Relaxed point defects in Zr2Mo2C3 (C2/m)

Each is one defect in a periodic cell, named by the atoms that it adds and removes. Nearby atoms may have rearranged, and its site needn't be the most stable one. Unless it was free, the lattice is the bulk crystal's, which may come from another functional.

Cd in place of one Zr atom (C27CdMo18Zr17), relaxed in r2SCAN:
63
Lattice="0 -9.611 0 -7.2051 4.8055 5.2328 -9.3202 0 -5.193" pbc="T T T"
C -7.019 -7.961 -3.88
C -7.019 -1.645 -3.88
Mo -8.28 -6.378 -3.432
Mo -8.28 -3.228 -3.432
Mo -8.206 0.002 -3.448
Mo -6.578 -7.977 -1.78
Mo -6.551 -4.803 -1.787
Mo -6.578 -1.63 -1.78
Mo -12.105 -6.362 -1.711
Mo -12.105 -3.245 -1.711
Mo -12.111 0.002 -1.73
C -7.871 -6.399 -1.309
C -13.394 -4.803 -1.329
C -7.871 -3.207 -1.309
C -13.386 -1.609 -1.281
C -7.861 0.002 -1.318
C -13.386 1.614 -1.281
Zr -3.975 -6.411 -0.818
Zr -9.476 -4.803 -0.811
Zr -14.986 -3.205 -0.778
Zr -3.975 -3.195 -0.818
Zr -9.466 -1.584 -0.817
Zr -15.006 0.002 -0.778
Zr -3.96 0.002 -0.768
Zr -9.466 1.589 -0.817
Zr -14.986 3.21 -0.778
C -5.501 -8.003 0.007
C -10.989 -6.424 0.004
C -5.511 -4.803 -0.017
C -10.989 -3.183 0.004
C -5.501 -1.603 0.007
C -11.029 0.002 0.025
Zr -1.531 -8.008 0.817
Zr -7.04 -6.404 0.815
Zr -1.551 -4.803 0.811
Zr -7.04 -3.203 0.815
Zr -12.538 -1.634 0.837
Zr -1.531 -1.598 0.817
Zr -7.027 0.002 0.813
Zr -12.538 1.638 0.837
C -3.15 -6.404 1.335
C -8.648 -4.803 1.323
C -3.149 -3.203 1.335
C -8.639 -1.589 1.314
C -14.171 0.002 1.335
C -3.142 0.002 1.342
C -8.639 1.594 1.314
Cd -12.302 -4.803 1.464
Mo -4.463 -4.803 1.746
Mo -9.929 -3.172 1.774
Mo -4.448 -1.61 1.794
Mo -9.955 0.002 1.805
Mo -4.448 1.614 1.794
Mo -9.93 3.177 1.774
Mo -8.262 -4.803 3.445
Mo -8.266 -1.593 3.444
Mo -8.265 1.597 3.444
C -9.56 -3.205 3.917
C -9.564 0.002 3.917
C -9.559 3.21 3.917
C -7.199 -4.803 5.223
C -7.216 -1.597 5.224
C -7.216 1.601 5.224
